Relaxed structures: I4/mmm BaO2(110) on P21/c HfO2(10-1)

2 cells of BaO2(110) on 1 of HfO2(10-1), with [1-10] along [010]; the film is strained by −1.6% and −3.5% in the plane and +1.9% along its normal. The learned potential PET-MAD placed the film on the substrate, for up to three pairs of terminations. DFT then relaxed up to 6 Å on each side of the interface, with the rest of the substrate held and the rest of the film rigid, and the same atoms of each slab alone.

The interface (14 Ba, 20 Hf and 68 O atoms), relaxed in r2SCAN+rVV10:
102
Lattice="5.1704 0 0 0 6.7011 0 0 0 51.84" pbc="T T F"
O 4.761 5.865 6.646
Hf 4.998 0.942 7.583
O 3.947 2.889 7.554
O 1.231 2.549 7.767
Hf 0.091 4.399 7.962
O 0.968 6.367 8.605
O 3.497 0.722 8.813
Hf 2.743 2.687 9.253
O 3.851 4.677 9.457
O 1.332 4.205 9.794
Hf 2.378 6.146 10.007
O 1.713 1.393 10.534
O 4.292 2.514 10.727
Hf 4.954 4.398 11.371
O 3.93 6.389 11.523
O 1.254 5.922 11.792
Hf 0.209 1.22 11.899
O 0.848 3.136 12.563
O 3.433 4.235 12.726
Hf 2.799 6.173 13.36
O 3.837 1.446 13.5
O 1.334 0.967 13.763
Hf 2.371 2.941 13.903
O 1.737 4.879 14.537
O 4.323 5.977 14.7
Hf 4.956 1.214 15.335
O 3.919 3.188 15.475
O 1.252 2.709 15.737
Hf 0.214 4.683 15.877
O 0.848 6.621 16.512
O 3.433 1.018 16.675
Hf 2.799 2.956 17.309
O 3.837 4.93 17.449
O 1.334 4.452 17.712
Hf 2.371 6.426 17.852
O 1.737 1.662 18.486
O 4.323 2.761 18.649
Hf 4.956 4.698 19.284
O 3.919 6.673 19.424
O 1.252 6.194 19.686
Hf 0.214 1.467 19.826
O 0.848 3.404 20.461
O 3.433 4.503 20.623
Hf 2.789 6.428 21.285
O 3.844 1.704 21.405
O 1.342 1.241 21.661
Hf 2.373 3.227 21.79
O 1.695 5.125 22.43
O 4.252 6.264 22.708
Hf 4.97 1.484 23.23
O 3.934 3.441 23.366
O 1.285 2.971 23.683
Hf 0.194 4.972 23.902
O 0.977 0.211 24.35
O 3.697 1.317 24.767
Hf 2.703 3.264 25.152
O 3.865 5.083 25.454
O 1.369 4.763 25.608
Hf 2.438 6.675 25.698
O 2.011 1.909 26.422
O 2.397 6.376 27.8
Ba 5.006 5.456 28.264
O 2.427 5.091 28.532
Ba 2.314 2.272 28.892
O 4.892 2.89 28.87
O 4.901 1.416 29.033
O 4.966 5.02 31.001
Ba 2.383 5.632 31.525
O 2.356 1.553 31.573
Ba 4.938 2.278 31.552
O 2.353 3.028 31.608
O 4.968 6.304 31.755
O 4.977 1.551 34.306
Ba 2.372 2.286 34.306
O 4.936 3.025 34.308
O 2.392 4.902 34.306
Ba 4.957 5.636 34.306
O 2.351 6.375 34.308
O 2.392 1.551 37.036
Ba 4.957 2.286 37.036
O 2.351 3.025 37.038
O 4.977 4.902 37.036
Ba 2.372 5.636 37.036
O 4.936 6.375 37.038
O 4.977 1.551 39.766
Ba 2.372 2.286 39.767
O 4.936 3.025 39.768
O 2.392 4.902 39.766
Ba 4.957 5.636 39.767
O 2.351 6.375 39.768
O 2.367 1.55 42.526
Ba 4.952 2.29 42.491
O 2.366 3.027 42.522
O 4.953 4.9 42.526
Ba 2.367 5.64 42.491
O 4.952 6.378 42.522
O 4.948 1.554 45.166
Ba 2.365 2.29 45.191
O 4.951 3.028 45.166
O 2.363 4.904 45.166
Ba 4.95 5.641 45.191
O 2.366 6.378 45.166

The strained slab of I4/mmm BaO2(110) alone (14 Ba and 28 O atoms), relaxed in r2SCAN+rVV10:
42
Lattice="5.1704 0 0 0 6.7011 0 0 0 30.24" pbc="T T F"
O 4.968 1.559 6.984
Ba 2.383 2.298 6.98
O 4.968 3.036 6.983
O 2.382 4.91 6.984
Ba 4.968 5.648 6.98
O 2.382 6.387 6.983
O 2.385 1.562 9.652
Ba 4.969 2.299 9.66
O 2.383 3.035 9.651
O 4.97 4.913 9.652
Ba 2.384 5.649 9.66
O 4.968 6.386 9.651
O 4.992 1.564 12.389
Ba 2.387 2.299 12.389
O 4.95 3.038 12.391
O 2.406 4.915 12.389
Ba 4.972 5.65 12.389
O 2.365 6.388 12.391
O 2.406 1.564 15.119
Ba 4.972 2.299 15.119
O 2.365 3.038 15.121
O 4.992 4.915 15.119
Ba 2.387 5.65 15.119
O 4.95 6.388 15.121
O 4.992 1.564 17.849
Ba 2.387 2.299 17.849
O 2.406 4.915 17.849
Ba 4.972 5.65 17.849
O 4.95 3.038 17.851
O 2.365 6.388 17.851
O 2.382 1.563 20.608
Ba 4.967 2.303 20.573
O 2.381 3.041 20.605
O 4.967 4.914 20.608
Ba 2.382 5.654 20.573
O 4.966 6.391 20.605
O 4.963 1.567 23.248
O 4.965 3.041 23.249
O 2.377 4.918 23.248
O 2.38 6.392 23.249
Ba 2.379 2.303 23.274
Ba 4.965 5.654 23.274
